Relaxed crystal structures

ScInSe3 (Cmc21), relaxed in HSE06+D3:
{"group": "Cmc2_1", "cell": {"a": 3.973, "b": 19.547, "c": 6.513}, "sites": [["Sc", "4a", 0, 0.1674, 0], ["In", "4a", 0, 0.3847, 0.066], ["Se", "4a", 0, 0.0576, 0.7468], ["Se", "4a", 0, 0.2694, 0.2785], ["Se", "4a", 0, 0.3988, 0.6831]]}

ScInSe3 (Cmc21), relaxed in r2SCAN+rVV10:
{"group": "Cmc2_1", "cell": {"a": 4.012, "b": 20.072, "c": 6.595}, "sites": [["Sc", "4a", 0, 0.1686, 0], ["In", "4a", 0, 0.3841, 0.0659], ["Se", "4a", 0, 0.0602, 0.7466], ["Se", "4a", 0, 0.2707, 0.274], ["Se", "4a", 0, 0.3954, 0.6838]]}

ScInTe3 (Cmc21), relaxed in HSE06+D3:
{"group": "Cmc2_1", "cell": {"a": 4.219, "b": 21.1, "c": 6.935}, "sites": [["Sc", "4a", 0, 0.1659, 0], ["In", "4a", 0, 0.3811, 0.0843], ["Te", "4a", 0, 0.0542, 0.7561], ["Te", "4a", 0, 0.266, 0.2896], ["Te", "4a", 0, 0.4, 0.6972]]}

YInSe3 (Cmc21), relaxed in HSE06+D3:
{"group": "Cmc2_1", "cell": {"a": 4.123, "b": 20.214, "c": 6.704}, "sites": [["Y", "4a", 0, 0.1653, 0], ["In", "4a", 0, 0.3909, 0.0675], ["Se", "4a", 0, 0.0546, 0.7334], ["Se", "4a", 0, 0.276, 0.259], ["Se", "4a", 0, 0.4015, 0.6939]]}
